Relaxed point defects in Hf2N (P42/mnm)

Each is one defect in a periodic cell, named by the atoms that it adds and removes. Nearby atoms may have rearranged, and its site needn't be the most stable one. Unless it was free, the lattice is the bulk crystal's, which may come from another functional.

Ge in place of one Hf atom (GeHf31N16), relaxed in r2SCAN:
48
Lattice="5.3247 5.3247 -6.4992 5.3247 -5.3247 -6.4992 -5.3247 -5.3247 -6.4992" pbc="T T T"
Hf 4.362 -4.097 -17.907
Hf 3.712 -6.775 -16.323
N 2.795 -7.84 -14.764
Hf 4.315 -4.165 -14.631
N 2.659 -2.696 -14.626
N 7.986 -2.647 -14.612
Hf 3.678 -6.862 -12.996
Hf 1.65 -3.857 -12.997
Hf 3.699 -1.566 -12.996
Hf 8.978 -1.522 -12.997
Hf 1.037 -6.529 -11.386
Hf -1.017 -4.183 -11.375
Hf 4.315 -4.165 -11.363
N 2.659 -2.696 -11.367
N 7.986 -2.647 -11.382
Hf 1.063 -1.154 -11.382
Hf 6.32 -1.142 -11.382
Hf 4.256 1.169 -11.364
N 2.796 -7.84 -11.229
Hf -1.628 -6.845 -9.753
N -0.002 -5.324 -9.753
N 0.043 0.038 -9.778
Hf 1.671 1.539 -9.751
Hf 6.967 1.505 -9.757
Hf 3.712 -6.775 -9.67
Hf 1.642 -3.82 -9.737
Hf 3.697 -1.52 -9.74
N 5.322 0.001 -9.741
Hf 0.995 -6.466 -8.112
Hf -1.069 -4.156 -8.13
Hf 4.362 -4.097 -8.085
N 2.645 -2.669 -8.12
Hf 6.361 -1.204 -8.108
Hf 1.044 -1.132 -8.131
Hf 4.308 1.142 -8.119
N -0.073 -5.32 -6.497
Ge -3.769 -4.08 -6.495
Hf 1.599 -3.795 -6.497
Hf 3.631 -1.479 -6.497
N 0 -0.002 -6.497
N 5.312 -0.036 -6.497
Hf 1.629 1.52 -6.497
N 5.253 5.236 -6.497
N 2.645 -2.669 -4.875
Hf 1.044 -1.132 -4.863
N 0.043 0.038 -3.216
Hf 1.67 1.539 -3.244
Hf 1.063 -1.154 -1.612

Ge in place of one N atom (GeHf32N15), relaxed in r2SCAN:
48
Lattice="5.3247 5.3247 -6.4992 5.3247 -5.3247 -6.4992 -5.3247 -5.3247 -6.4992" pbc="T T T"
Hf 4.268 -4.085 -17.635
Hf 3.677 -6.823 -16.237
Hf 4.286 -4.157 -14.604
N 2.668 -2.659 -14.591
Hf 3.723 -6.806 -12.996
N 0.005 -5.322 -12.997
Hf 1.601 -3.781 -12.996
Hf 8.874 -1.683 -12.997
Hf 3.648 -1.458 -12.997
Hf 1.053 -6.436 -11.383
Hf -1.042 -4.206 -11.383
Hf 4.286 -4.157 -11.389
N 2.668 -2.659 -11.402
Hf 6.322 -1.17 -11.389
Hf 4.337 1.176 -11.389
Hf 1.067 -1.235 -11.134
Hf 3.677 -6.823 -9.756
N 5.33 0.003 -9.754
Hf -1.626 -6.823 -9.746
N 0.005 -5.322 -9.74
Hf 1.637 -3.822 -9.745
Hf 3.699 -1.498 -9.748
N 0.005 0.003 -9.664
Hf 1.657 1.505 -9.738
Hf 6.962 1.503 -9.749
Hf 4.268 -4.085 -8.358
N -2.635 -2.635 -8.17
N 2.644 2.641 -8.17
Hf 0.998 -6.495 -8.105
Hf -0.988 -4.149 -8.105
N 2.668 -2.66 -8.091
Hf 1.049 -1.162 -8.105
Hf 6.378 -1.112 -8.111
Hf 4.282 1.118 -8.111
Ge -5.318 -5.323 -6.497
N 0.005 -5.322 -6.497
Hf 1.686 -3.86 -6.497
Hf -3.539 -3.634 -6.497
Hf 3.735 -1.538 -6.497
N 0.005 0.003 -6.497
Hf 1.612 1.487 -6.497
N 2.668 -2.66 -4.904
Hf 1.049 -1.162 -4.89
N -2.635 -2.635 -4.825
N 2.644 2.641 -4.825
N 0.005 0.003 -3.331
Hf 1.657 1.505 -3.257
Hf 1.067 -1.235 -1.86
